Relaxed point defects in Bi2CaSnO6 (R3)

Each is one defect in a periodic cell, named by the atoms that it adds and removes. Nearby atoms may have rearranged, and its site needn't be the most stable one. Unless it was free, the lattice is the bulk crystal's, which may come from another functional.

One interstitial Sn atom (Bi12Ca6O36Sn7, charge +4), loosely relaxed in r2SCAN:
61
Lattice="5.8901 -6.8013 -4.9359 -2.9451 8.5016 -4.9359 5.8901 6.8013 4.9359" pbc="T T T"
O 4.049 3.018 -8.377
O 3.586 0.037 -8.093
Ca 3.023 1.767 -6.56
Ca 5.823 6.751 -6.074
O 2.04 3.726 -6.04
O 4.432 4.994 -5.995
O 2.096 6.484 -5.975
O 5.257 1.285 -5.786
O 5.443 -1.376 -5.705
Bi 6.026 3.401 -4.886
Sn 2.856 5.059 -4.741
Sn 6.052 -0.017 -4.248
Sn 8.872 5.078 -4.128
O 1.254 4.585 -3.451
O 3.343 6.757 -3.509
O 4.098 3.876 -3.425
O 1.157 8.879 -3.384
O 3.443 -3.304 -3.335
O 4.159 -0.312 -3.349
O 0.534 1.682 -3.321
O 6.451 1.771 -3.309
O 7.09 8.774 -3.284
O 7.054 4.753 -3.238
O 4.063 9.772 -3.225
O 7.151 -1.311 -2.996
Bi 5.861 -3.375 -2.774
Bi 3.069 1.476 -2.634
Bi -0.208 6.783 -2.555
Bi 6.024 7.003 -2.508
Bi 8.841 1.681 -2.352
Bi 2.946 11.878 -2.305
Bi 2.935 5.111 -1.925
Ca 2.901 -1.71 -1.658
Ca 0.052 3.342 -1.62
Ca 5.897 3.451 -1.609
Ca 2.872 8.472 -1.65
O 2.18 0.479 -0.904
O 4.383 1.92 -0.862
O 7.36 6.863 -0.839
O 4.929 7.931 -0.777
O 8.138 0.345 -0.663
O 7.924 3.011 -0.721
O 2.344 10.425 -0.658
O 10.404 1.848 -0.635
O 4.536 12.052 -0.628
O 2.069 13.124 -0.592
O 2.086 3.555 -0.307
O 4.749 5.144 -0.348
O 2.09 6.687 -0.283
Bi 5.792 0.064 0
Bi 8.812 5.037 -0.015
Bi 5.787 10.104 0.034
Sn 2.934 1.811 0.665
Sn 5.831 6.745 0.716
Sn 8.763 1.723 0.768
Sn 3.005 5.12 0.902
O 7.186 5.438 1.52
O 4.222 10.556 1.749
O 3.556 3.41 1.916
O 4.192 6.378 2.01
Bi 5.868 6.866 4.877

One interstitial Sn atom (Bi12Ca6O36Sn7, charge +2), loosely relaxed in r2SCAN:
61
Lattice="5.8901 -6.8013 -4.9359 -2.9451 8.5016 -4.9359 5.8901 6.8013 4.9359" pbc="T T T"
O 3.445 0.037 -8.386
O 4.011 2.928 -8.29
Sn 2.297 4.132 -7.901
Ca 3.017 1.493 -6.568
O 5.121 -1.29 -5.965
O 5.121 1.438 -5.871
O 2.281 3.634 -5.775
O 4.436 5.562 -5.618
O 4.759 -4.591 -5.055
Bi 5.858 3.488 -5.087
O 1.642 6.485 -5.137
Bi 2.78 8.601 -4.73
Sn 5.933 0.091 -4.614
Sn 2.917 5.045 -4.253
O 7.406 -1.027 -3.635
O 6.547 1.784 -3.541
O 4.293 -0.577 -3.438
O 4.082 3.601 -3.38
O 6.965 4.691 -3.397
O 0.562 1.684 -3.293
O 1.152 4.589 -3.277
O 1.196 8.938 -3.271
O 4.095 9.727 -3.275
O 3.595 6.691 -3.135
O 7.169 9.069 -3.138
Bi 0.13 6.679 -2.771
Bi 8.652 1.618 -2.667
Bi 2.834 1.687 -2.506
Bi 5.798 6.723 -2.544
Bi 3.002 11.814 -2.477
Bi 5.995 -1.83 -2.119
Ca 9.041 -1.73 -1.795
Ca 5.847 3.319 -1.8
Ca -0.076 3.407 -1.681
Ca 2.791 -1.779 -1.611
Ca 3.001 8.459 -1.592
O 1.565 6.832 -1.097
O 8.522 0.241 -0.874
O 7.894 2.817 -0.933
O 2.035 2.908 -0.882
O 5.361 5.339 -0.907
O 2.125 13.096 -0.854
O 4.467 1.737 -0.79
O 5.102 8.016 -0.793
O 2.203 10.418 -0.788
O 4.456 11.887 -0.771
O 2.176 0.215 -0.711
O 7.63 6.798 -0.641
Bi 3.079 5.07 -0.175
Bi 8.852 5.03 0.017
Bi 5.901 10.114 -0.008
Bi 2.945 15.203 -0.049
Sn 8.722 1.636 0.583
Sn 2.86 1.712 0.643
Sn 5.982 6.73 0.635
Sn 2.902 11.823 0.662
O 4.181 6.299 1.433
O 3.449 3.455 1.487
O 7.14 5.352 1.628
O 4.085 10.425 1.594
O 9.124 3.258 1.809

One interstitial Sn atom (Bi12Ca6O36Sn7, charge +3, atomic moments summing to 0.9 μB), loosely relaxed in r2SCAN:
61
Lattice="5.8901 -6.8013 -4.9359 -2.9451 8.5016 -4.9359 5.8901 6.8013 4.9359" pbc="T T T"
O 3.515 0.019 -8.407
O 4.023 2.902 -8.282
Sn 2.266 3.973 -7.9
Ca 3.025 1.417 -6.563
O 5.151 -1.291 -5.913
O 5.128 1.422 -5.875
O 2.342 3.62 -5.822
O 4.428 5.624 -5.614
O 1.691 6.454 -5.285
Bi 5.858 3.499 -5.074
O 4.779 -4.618 -5.039
Bi 2.776 8.599 -4.8
Sn 5.926 0.126 -4.55
Sn 2.914 5.061 -4.253
O 7.4 -0.874 -3.456
O 6.509 1.852 -3.532
O 4.08 3.639 -3.373
O 6.973 4.714 -3.408
O 4.056 9.728 -3.353
O 4.368 -0.595 -3.333
O 0.59 1.675 -3.302
O 1.151 4.612 -3.304
O 1.229 8.926 -3.313
O 3.532 6.746 -3.179
O 7.128 8.971 -3.17
Bi 8.627 1.606 -2.707
Bi 0.135 6.697 -2.695
Bi 2.858 1.719 -2.494
Bi 5.753 6.737 -2.549
Bi 2.946 11.801 -2.493
Bi 5.981 -1.982 -2.188
Ca 5.857 3.362 -1.786
Ca 9.04 -1.692 -1.748
Ca -0.066 3.401 -1.686
Ca 2.768 -1.792 -1.62
Ca 2.989 8.472 -1.622
O 1.585 6.852 -1.001
O 8.46 0.291 -0.904
O 2.04 2.917 -0.874
O 7.947 2.899 -0.932
O 5.259 5.355 -0.895
O 2.145 13.105 -0.854
O 4.483 1.791 -0.77
O 5.093 8.03 -0.796
O 2.175 10.418 -0.795
O 4.441 11.841 -0.809
O 2.213 0.218 -0.716
O 7.596 6.719 -0.695
Bi 3.068 5.106 -0.11
Bi 3.001 15.168 -0.086
Bi 8.841 4.998 0.023
Bi 5.881 10.123 -0.003
Sn 8.706 1.641 0.56
Sn 2.873 1.721 0.647
Sn 5.98 6.736 0.631
Sn 2.913 11.813 0.651
O 4.188 6.333 1.472
O 3.4 3.456 1.552
O 7.133 5.321 1.6
O 4.119 10.415 1.564
O 9.186 3.207 1.853

One interstitial Sn atom (Bi12Ca6O36Sn7, charge +1, atomic moments summing to 0.8 μB), loosely relaxed in r2SCAN:
61
Lattice="5.8901 -6.8013 -4.9359 -2.9451 8.5016 -4.9359 5.8901 6.8013 4.9359" pbc="T T T"
O 3.413 0.011 -8.367
O 4.088 2.78 -8.348
Sn 2.445 4.185 -8.005
Ca 2.998 1.528 -6.575
O 5.107 -1.289 -5.939
O 5.112 1.474 -5.877
O 2.24 3.676 -5.771
O 4.32 5.645 -5.672
Bi 5.883 3.479 -5.085
O 1.605 6.595 -4.976
Bi 2.852 8.597 -4.684
Sn 5.921 0.115 -4.631
Sn 2.911 5.055 -4.254
Sn 8.79 5.003 -4.247
O 7.33 -1.05 -3.612
O 6.571 1.81 -3.582
O 4.191 -0.426 -3.51
O 4.136 3.625 -3.435
O 6.966 4.672 -3.364
O 0.567 1.674 -3.303
O 1.145 4.581 -3.297
O 3.321 -3.479 -3.219
O 1.168 8.944 -3.231
O 7.244 9.094 -3.173
O 3.64 6.647 -3.083
O 4.2 9.762 -3.144
Bi 0.131 6.736 -2.81
Bi 8.704 1.637 -2.588
Bi 2.826 1.648 -2.527
Bi 5.819 6.691 -2.517
Bi 2.996 11.789 -2.452
Bi 5.864 -1.701 -2.081
Ca 8.974 -1.749 -1.801
Ca 5.832 3.287 -1.805
Ca -0.051 3.432 -1.685
Ca 2.807 -1.804 -1.631
Ca 3.019 8.432 -1.568
O 1.546 6.832 -1.109
O 7.847 2.789 -0.89
O 2.059 2.917 -0.883
O 5.354 5.3 -0.881
O 2.187 0.22 -0.82
O 8.515 0.209 -0.815
O 4.494 1.69 -0.794
O 5.105 7.989 -0.775
O 4.459 11.92 -0.755
O 2.049 13.03 -0.829
O 2.25 10.377 -0.747
O 7.605 6.821 -0.643
O 10.599 2.094 -0.319
Bi 3.057 5.052 -0.157
Bi 2.923 15.18 -0.072
Bi 8.858 5.044 -0.016
Bi 5.927 10.105 -0.022
Sn 8.758 1.634 0.615
Sn 2.887 1.681 0.608
Sn 5.965 6.709 0.649
O 3.452 3.448 1.46
O 4.159 6.294 1.454
O 7.123 5.334 1.636
O 4.078 10.426 1.639

O in place of one Ca atom (Bi12Ca5O37Sn6, charge +2, atomic moments summing to 1.7 μB), loosely relaxed in r2SCAN:
60
Lattice="5.8901 -6.8013 -4.9359 -2.9451 8.5016 -4.9359 5.8901 6.8013 4.9359" pbc="T T T"
Bi 2.938 1.742 -9.596
O 3.547 -0.078 -8.298
O 4.139 3.116 -8.234
Bi 2.9 4.931 -7.433
O 1.978 0.612 -5.794
O 4.372 5.086 -5.813
O 5.194 -1.434 -5.738
O 5.133 1.247 -5.731
O 1.878 3.774 -5.739
O 2.025 6.418 -5.654
O 2.728 1.534 -5.437
Bi 5.768 3.284 -5.006
Bi 2.98 -1.756 -4.909
Bi -0.015 3.44 -4.814
Sn 5.931 -0.055 -4.276
Sn 2.873 5.116 -4.293
O 3.392 -3.296 -3.445
O 7.175 -1.537 -3.445
O 0.579 1.852 -3.387
O 4.111 3.714 -3.413
O 6.975 4.847 -3.445
O 1.27 8.847 -3.357
O 7.04 8.911 -3.371
O 4.045 9.758 -3.409
O 4.16 -0.45 -3.321
O 6.404 1.728 -3.339
O 1.076 4.661 -3.335
O 3.665 6.766 -3.32
Bi 5.873 6.863 -2.751
Bi 8.782 1.639 -2.476
Bi -0.219 6.828 -2.494
Bi 3.027 1.643 -2.429
Ca 5.897 3.516 -1.757
Ca 8.848 -1.783 -1.684
Ca 2.92 -1.719 -1.671
Ca 2.944 8.455 -1.719
Ca -0.008 3.362 -1.605
O 8.134 0.238 -0.866
O 5.601 5.694 -0.91
O 2.3 10.478 -0.881
O 2.212 13.167 -0.881
O 2.353 0.293 -0.754
O 10.346 1.808 -0.819
O 4.549 1.91 -0.795
O 2.06 2.999 -0.753
O 7.906 2.993 -0.848
O 4.718 11.789 -0.759
O 1.645 6.82 -0.734
O 5.146 8.375 -0.743
Bi 5.818 0.038 -0.069
Bi 2.879 5.098 -0.048
Sn 8.762 1.7 0.592
Sn 2.93 11.85 0.581
Sn 2.971 1.704 0.67
Sn 5.797 6.892 0.736
O 7.19 5.683 1.526
O 4.196 10.49 1.545
O 4.043 6.422 1.564
O 3.639 3.377 1.674
Bi 5.793 3.31 2.375

O in place of one Ca atom (Bi12Ca5O37Sn6, charge +4, atomic moments summing to 1.7 μB), loosely relaxed in r2SCAN:
60
Lattice="5.8901 -6.8013 -4.9359 -2.9451 8.5016 -4.9359 5.8901 6.8013 4.9359" pbc="T T T"
Bi 2.963 1.714 -9.468
O 3.57 0.003 -8.23
O 4.076 3.119 -8.195
Bi 2.848 5.005 -7.432
O 1.963 0.611 -5.82
O 4.37 5.063 -5.754
O 5.252 -1.454 -5.708
O 5.155 1.262 -5.665
O 1.83 3.822 -5.746
O 2.015 6.458 -5.674
O 2.708 1.557 -5.555
Bi 5.738 3.336 -5.025
Bi 3.063 -1.712 -4.917
Bi -0.068 3.457 -4.835
Sn 2.821 5.115 -4.286
Sn 5.957 -0.07 -4.246
O 3.471 -3.324 -3.479
O 7.213 -1.527 -3.422
O 0.558 1.87 -3.431
O 4.044 3.644 -3.371
O 6.963 4.857 -3.437
O 1.235 8.811 -3.397
O 4.052 9.922 -3.42
O 4.174 -0.471 -3.33
O 1.044 4.662 -3.331
O 3.59 6.76 -3.302
O 7.076 8.818 -3.324
O 6.524 1.666 -3.236
Bi 5.814 6.787 -2.75
Bi 8.674 1.559 -2.586
Bi 2.979 1.787 -2.547
Bi -0.107 6.852 -2.434
Ca 8.912 -1.803 -1.698
Ca 2.872 -1.653 -1.681
Ca 5.952 3.446 -1.695
Ca 2.926 8.536 -1.707
Ca -0.047 3.316 -1.616
O 8.201 0.242 -0.862
O 4.452 1.721 -0.875
O 8.12 2.951 -0.929
O 5.573 5.647 -0.911
O 2.203 10.676 -0.939
O 2.064 2.921 -0.828
O 5.109 8.383 -0.762
O 4.66 11.831 -0.806
O 1.663 6.884 -0.713
O 2.252 13.519 -0.679
O 1.952 0.15 -0.557
O 10.684 1.544 -0.638
Bi 5.805 -0.015 -0.082
Bi 2.899 5.103 -0.064
Sn 2.919 1.671 0.641
Sn 8.859 1.666 0.564
Sn 2.924 11.937 0.588
Sn 5.797 6.884 0.719
O 7.201 5.672 1.492
O 4.035 6.348 1.498
O 4.149 10.524 1.504
O 3.686 3.348 1.573
Bi 5.924 3.3 2.279

O in place of one Ca atom (Bi12Ca5O37Sn6, charge -2), loosely relaxed in r2SCAN:
60
Lattice="5.8901 -6.8013 -4.9359 -2.9451 8.5016 -4.9359 5.8901 6.8013 4.9359" pbc="T T T"
Bi 2.894 1.665 -9.518
O 3.52 -0.065 -8.227
O 4.162 3.095 -8.23
Bi 3.112 4.995 -7.471
O 2.346 3.898 -5.823
O 4.532 5.313 -5.771
O 5.259 -1.454 -5.711
O 5.062 1.245 -5.742
O 2.083 6.534 -5.659
O 2.05 1.575 -5.53
Bi 0.421 3.087 -5.114
Bi 5.816 3.374 -4.999
Bi 3.045 -1.707 -4.918
Sn 5.937 0.008 -4.297
Sn 2.96 5.171 -4.298
O 3.5 -3.321 -3.412
O 7.201 -1.324 -3.394
O 4.135 -0.425 -3.359
O 6.43 1.773 -3.386
O 4.173 3.765 -3.398
O 1.245 4.53 -3.404
O 6.988 4.687 -3.42
O 0.456 1.639 -3.283
O 3.602 6.88 -3.339
O 1.205 8.852 -3.347
O 6.969 8.872 -3.298
O 4.09 9.891 -3.286
Bi 2.874 1.669 -2.519
Bi 8.858 1.783 -2.484
Bi 5.896 6.822 -2.507
Bi -0.155 6.867 -2.452
Bi 2.998 11.909 -2.433
Ca -0.031 3.389 -1.79
Ca 5.874 3.395 -1.768
Ca 8.89 -1.655 -1.694
Ca 2.944 8.503 -1.702
Ca 2.969 -1.744 -1.65
O 4.477 1.842 -0.863
O 2.28 0.268 -0.799
O 8.127 0.267 -0.77
O 10.355 1.846 -0.795
O 2.008 2.958 -0.841
O 7.898 2.967 -0.837
O 5.376 5.348 -0.804
O 1.597 6.907 -0.815
O 4.983 7.974 -0.808
O 2.243 10.462 -0.823
O 4.481 11.999 -0.824
O 7.44 6.995 -0.706
O 2.058 13.197 -0.74
Bi 5.87 0.024 -0.023
Bi 2.918 5.086 -0.032
Sn 2.956 1.708 0.602
Sn 8.778 1.719 0.621
Sn 2.944 11.824 0.642
Sn 5.846 6.696 0.713
O 3.423 3.457 1.551
O 7.171 5.427 1.616
O 4.07 6.32 1.559
O 3.993 10.517 1.771

O in place of one Ca atom (Bi12Ca5O37Sn6, charge -4), loosely relaxed in r2SCAN:
60
Lattice="5.8901 -6.8013 -4.9359 -2.9451 8.5016 -4.9359 5.8901 6.8013 4.9359" pbc="T T T"
Bi 3.103 1.58 -9.442
O 4.252 2.999 -8.163
Bi 2.904 4.934 -7.283
O 5.045 1.26 -5.654
O 4.457 5.327 -5.703
O 1.954 6.345 -5.728
O 5.249 -1.417 -5.628
O 2.329 3.696 -5.605
Bi 0.058 3.325 -4.907
Bi 5.813 3.372 -4.943
Bi 2.96 -1.558 -4.818
O -1.257 6.744 -4.32
Sn 5.907 0.023 -4.225
Sn 2.911 5.169 -4.213
O 7.043 4.591 -3.446
O 3.401 6.972 -3.412
O 1.236 8.873 -3.415
O 3.996 9.818 -3.449
O 3.428 -3.272 -3.33
O 7.112 -1.313 -3.261
O 4.074 -0.362 -3.274
O 6.358 1.779 -3.264
O 4.147 3.871 -3.257
O 0.519 1.761 -3.205
O 1.176 4.776 -3.206
O 6.961 9.062 -3.14
O 8.452 6.766 -3.047
Bi 2.909 1.76 -2.496
Bi 8.794 1.78 -2.424
Bi 0.046 6.897 -2.436
Bi 6.407 7.015 -2.41
Ca 8.848 -1.674 -1.651
Ca 5.85 3.541 -1.708
Ca 3.023 8.527 -1.707
Ca -0.032 3.442 -1.645
Ca 2.76 -1.756 -1.487
O 4.438 11.597 -1.076
O 2.288 0.42 -0.875
O 2.11 10.471 -0.899
O 2.145 13.168 -0.882
O 8.17 0.31 -0.776
O 10.301 1.942 -0.78
O 4.491 1.957 -0.8
O 2.025 3.05 -0.793
O 7.853 3.026 -0.788
O 5.214 5.364 -0.564
O 1.694 7.044 -0.621
O 4.964 8.195 -0.613
O 7.432 7.081 -0.53
Bi 5.853 -0.01 -0.061
Bi 2.943 5.183 0.04
Sn 2.955 1.769 0.613
Sn 2.983 11.928 0.582
Sn 8.773 1.79 0.655
Sn 5.838 6.815 0.769
O 3.414 3.479 1.638
O 4.168 10.599 1.586
O 7.105 5.475 1.712
O 4.036 6.463 1.683
Bi 5.814 3.345 2.357

O in place of one Ca atom (Bi12Ca5O37Sn6, charge +3, atomic moments summing to 2.6 μB), loosely relaxed in r2SCAN:
60
Lattice="5.8901 -6.8013 -4.9359 -2.9451 8.5016 -4.9359 5.8901 6.8013 4.9359" pbc="T T T"
Bi 2.926 1.702 -9.417
O 3.534 -0.006 -8.193
O 4.064 3.116 -8.169
Bi 2.899 5.002 -7.438
O 1.98 0.59 -5.806
O 2.015 3.865 -5.773
O 5.258 -1.485 -5.713
O 5.157 1.255 -5.682
O 4.419 5.158 -5.726
O 2.01 6.516 -5.637
O 2.718 1.535 -5.504
Bi 5.771 3.394 -5.042
Bi 3.083 -1.718 -4.913
Sn 5.962 -0.056 -4.271
Sn 2.838 5.136 -4.277
O 3.486 -3.321 -3.456
O 0.534 1.809 -3.462
O 6.954 4.748 -3.474
O 7.237 -1.45 -3.422
O 1.078 4.648 -3.35
O 1.227 8.827 -3.406
O 4.18 -0.455 -3.347
O 6.556 1.661 -3.251
O 4.061 3.672 -3.349
O 3.574 6.793 -3.279
O 7.049 8.841 -3.265
O 4.109 9.952 -3.349
Bi 5.763 6.814 -2.663
Bi 8.692 1.563 -2.588
Bi 2.955 1.835 -2.59
Bi -0.091 6.827 -2.424
Ca 8.919 -1.779 -1.696
Ca 2.892 -1.604 -1.669
Ca -0.069 3.304 -1.702
Ca 5.968 3.411 -1.718
Ca 2.901 8.537 -1.701
O 2.162 10.68 -0.968
O 8.212 0.262 -0.853
O 4.421 1.697 -0.9
O 2.03 2.909 -0.862
O 8.141 2.95 -0.923
O 5.645 5.53 -0.883
O 4.515 11.97 -0.879
O 1.645 6.882 -0.757
O 5.08 8.14 -0.845
O 10.703 1.564 -0.595
O 2.168 13.557 -0.614
O 1.918 0.134 -0.507
Bi 5.793 -0.001 -0.065
Bi 2.898 5.062 -0.048
Bi 5.85 10.232 -0.007
Sn 2.891 1.676 0.628
Sn 8.878 1.672 0.575
Sn 2.895 11.939 0.586
Sn 5.806 6.821 0.718
O 3.556 3.384 1.532
O 7.216 5.628 1.528
O 4.043 6.319 1.504
O 4.125 10.535 1.461
Bi 6.002 3.323 2.3

O in place of one Ca atom (Bi12Ca5O37Sn6, charge +1, atomic moments summing to 2.6 μB), loosely relaxed in r2SCAN:
60
Lattice="5.8901 -6.8013 -4.9359 -2.9451 8.5016 -4.9359 5.8901 6.8013 4.9359" pbc="T T T"
Bi 2.917 1.711 -9.569
O 3.491 -0.075 -8.251
O 4.155 3.101 -8.214
Bi 2.955 4.909 -7.439
O 1.987 0.61 -5.765
O 2.041 3.821 -5.767
O 4.411 5.163 -5.799
O 5.192 -1.459 -5.737
O 5.127 1.235 -5.74
O 2.026 6.474 -5.614
O 2.731 1.535 -5.401
Bi 5.788 3.324 -4.997
Bi 2.984 -1.762 -4.91
Bi -0.008 3.44 -4.914
Sn 5.932 -0.046 -4.29
Sn 2.886 5.131 -4.287
O 7.205 -1.479 -3.459
O 6.969 4.735 -3.466
O 3.402 -3.298 -3.432
O 6.434 1.724 -3.356
O 0.556 1.791 -3.401
O 4.126 3.727 -3.404
O 1.103 4.659 -3.354
O 1.256 8.84 -3.37
O 4.062 9.795 -3.372
O 4.159 -0.436 -3.331
O 3.651 6.787 -3.29
O 7.028 8.93 -3.336
Bi 5.825 6.889 -2.656
Bi 8.806 1.662 -2.478
Bi -0.217 6.809 -2.487
Bi 2.978 1.654 -2.447
Ca 5.905 3.477 -1.768
Ca 8.848 -1.752 -1.698
Ca 2.949 -1.69 -1.668
Ca -0.016 3.357 -1.682
Ca 2.911 8.462 -1.723
O 8.142 0.254 -0.852
O 5.686 5.581 -0.878
O 2.286 10.483 -0.894
O 2.324 0.305 -0.758
O 10.359 1.814 -0.812
O 4.53 1.887 -0.816
O 2.039 3.001 -0.765
O 7.921 2.994 -0.847
O 1.618 6.814 -0.782
O 5.105 8.155 -0.828
O 4.595 11.929 -0.785
O 2.139 13.185 -0.838
Bi 5.815 0.047 -0.057
Bi 2.883 5.089 -0.056
Sn 8.768 1.706 0.593
Sn 2.907 11.847 0.602
Sn 2.971 1.712 0.661
Sn 5.807 6.838 0.735
O 4.161 10.503 1.548
O 3.61 3.407 1.629
O 7.199 5.643 1.564
O 4.045 6.403 1.559
Bi 5.846 3.356 2.415

O in place of one Ca atom (Bi12Ca5O37Sn6, charge +5, atomic moments summing to 2.6 μB), loosely relaxed in r2SCAN:
60
Lattice="5.8901 -6.8013 -4.9359 -2.9451 8.5016 -4.9359 5.8901 6.8013 4.9359" pbc="T T T"
Bi 2.946 1.679 -9.51
O 4.048 3.147 -8.253
O 3.547 0.003 -8.244
Bi 2.903 4.979 -7.475
O 1.997 0.63 -5.842
O 1.8 3.949 -5.758
O 4.345 5.082 -5.762
O 5.25 -1.466 -5.721
O 5.151 1.26 -5.672
O 2.696 1.61 -5.572
O 2.031 6.582 -5.6
Bi 5.743 3.321 -5.017
Bi 3.063 -1.708 -4.921
Bi -0.057 3.466 -4.808
Sn 5.955 -0.073 -4.257
Sn 2.833 5.131 -4.275
O 3.474 -3.336 -3.496
O 7.215 -1.534 -3.44
O 0.62 1.874 -3.422
O 4.036 3.645 -3.368
O 6.965 4.851 -3.419
O 1.259 8.815 -3.379
O 7.072 8.819 -3.358
O 4.01 9.895 -3.45
O 4.175 -0.486 -3.346
O 6.525 1.701 -3.287
O 1.052 4.674 -3.308
O 3.616 6.796 -3.308
Bi 5.852 6.783 -2.736
Bi 8.672 1.595 -2.598
Bi 2.994 1.765 -2.587
Bi -0.122 6.823 -2.424
Ca 8.873 -1.797 -1.696
Ca 2.884 -1.676 -1.681
Ca 5.952 3.454 -1.69
Ca 2.936 8.541 -1.661
Ca -0.023 3.29 -1.59
O 4.524 1.648 -0.859
O 2.133 2.888 -0.855
O 8.112 2.937 -0.936
O 5.569 5.656 -0.893
O 2.201 10.661 -0.919
O 8.052 0.224 -0.84
O 4.659 11.824 -0.761
O 10.62 1.473 -0.719
O 1.666 6.872 -0.721
O 5.131 8.394 -0.735
O 2.248 13.47 -0.727
O 1.956 0.13 -0.544
Bi 2.915 5.116 -0.072
Bi 5.831 0.009 0.003
Sn 2.933 1.654 0.632
Sn 8.84 1.669 0.56
Sn 2.921 11.918 0.604
Sn 5.807 6.89 0.738
O 7.207 5.678 1.508
O 4.033 6.355 1.503
O 4.133 10.478 1.529
O 3.679 3.332 1.592
Bi 5.854 3.346 2.31

O in place of one Ca atom (Bi12Ca5O37Sn6, charge -1, atomic moments summing to 0.9 μB), loosely relaxed in r2SCAN:
60
Lattice="5.8901 -6.8013 -4.9359 -2.9451 8.5016 -4.9359 5.8901 6.8013 4.9359" pbc="T T T"
Bi 2.887 1.653 -9.557
O 3.483 -0.081 -8.228
O 4.182 3.06 -8.22
Bi 3.038 4.851 -7.477
O 2.102 3.93 -5.801
O 4.438 5.226 -5.811
O 5.2 -1.453 -5.735
O 5.088 1.241 -5.717
O 2.012 6.58 -5.553
O 2.457 1.458 -5.479
Bi 5.796 3.337 -4.987
Bi 0.047 3.399 -4.963
Bi 2.978 -1.743 -4.902
Sn 5.928 -0.033 -4.294
Sn 2.898 5.163 -4.303
O 3.438 -3.303 -3.429
O 7.212 -1.414 -3.444
O 4.134 -0.444 -3.356
O 6.439 1.731 -3.374
O 4.126 3.732 -3.428
O 1.128 4.644 -3.371
O 6.982 4.657 -3.434
O 1.248 8.857 -3.373
O 0.522 1.708 -3.295
O 3.646 6.803 -3.294
O 7.029 8.925 -3.301
O 4.109 9.858 -3.279
Bi 2.869 1.649 -2.546
Bi 8.855 1.698 -2.466
Bi -0.222 6.836 -2.462
Bi 5.854 6.852 -2.528
Bi 2.974 11.871 -2.467
Ca 5.88 3.406 -1.776
Ca 2.972 -1.702 -1.655
Ca 8.859 -1.729 -1.707
Ca -0.013 3.377 -1.714
Ca 2.922 8.461 -1.714
O 4.505 1.828 -0.854
O 2.29 10.462 -0.857
O 2.274 0.296 -0.792
O 8.189 0.252 -0.819
O 10.372 1.842 -0.794
O 2.04 2.996 -0.818
O 7.91 2.958 -0.843
O 5.589 5.425 -0.825
O 1.599 6.845 -0.801
O 4.997 7.992 -0.808
O 4.532 11.993 -0.788
O 2.071 13.177 -0.771
O 7.562 7.184 -0.713
Bi 5.823 0.055 -0.033
Bi 2.915 5.103 -0.041
Sn 2.971 1.716 0.601
Sn 8.784 1.703 0.617
Sn 2.909 11.826 0.635
Sn 5.857 6.779 0.727
O 3.529 3.43 1.574
O 7.182 5.515 1.624
O 4.081 6.352 1.57
O 4.129 10.506 1.612

O in place of one Ca atom (Bi12Ca5O37Sn6, charge -3, atomic moments summing to 0.9 μB), loosely relaxed in r2SCAN:
60
Lattice="5.8901 -6.8013 -4.9359 -2.9451 8.5016 -4.9359 5.8901 6.8013 4.9359" pbc="T T T"
Bi 3.065 1.603 -9.418
O 4.225 3.016 -8.166
Bi 2.888 4.924 -7.274
O 5.211 -1.39 -5.693
O 5.08 1.272 -5.735
O 4.473 5.305 -5.7
O 1.998 6.382 -5.733
O 2.294 3.729 -5.563
Bi 5.813 3.393 -4.945
Bi 2.927 -1.558 -4.823
Sn 5.901 0.006 -4.261
O -1.16 6.747 -4.253
Sn 2.924 5.205 -4.201
O 7.007 4.59 -3.44
O 3.465 6.997 -3.424
O 1.19 8.785 -3.404
O 4 9.838 -3.424
O 3.43 -3.283 -3.306
O 7.128 -1.319 -3.317
O 4.076 -0.364 -3.312
O 6.36 1.752 -3.298
O 0.523 1.792 -3.212
O 4.105 3.886 -3.216
O 1.139 4.94 -3.175
O 6.99 9.051 -3.147
O 8.472 6.739 -3.049
Bi 2.91 1.76 -2.498
Bi 8.802 1.753 -2.405
Bi 0.058 6.881 -2.443
Bi 6.414 6.995 -2.396
Ca 8.847 -1.686 -1.665
Ca 5.843 3.515 -1.702
Ca 3.02 8.532 -1.718
Ca -0.044 3.439 -1.635
Ca 2.793 -1.74 -1.482
O 4.413 11.653 -1.026
O 2.257 0.424 -0.882
O 2.081 10.468 -0.892
O 2.143 13.174 -0.859
O 8.178 0.284 -0.753
O 4.48 1.937 -0.784
O 10.319 1.913 -0.761
O 7.852 3 -0.788
O 2.029 3.064 -0.797
O 1.655 6.974 -0.751
O 5.255 5.362 -0.561
O 4.973 8.209 -0.617
O 7.45 7.091 -0.514
Bi 5.891 -0.009 -0.07
Bi 2.971 5.131 0.023
Bi 5.91 10.129 0.028
Sn 2.943 1.738 0.615
Sn 2.946 11.903 0.599
Sn 8.775 1.789 0.666
Sn 5.845 6.824 0.78
O 3.43 3.46 1.619
O 4.143 10.577 1.592
O 7.11 5.481 1.728
O 4.047 6.462 1.684
Bi 5.827 3.388 2.362
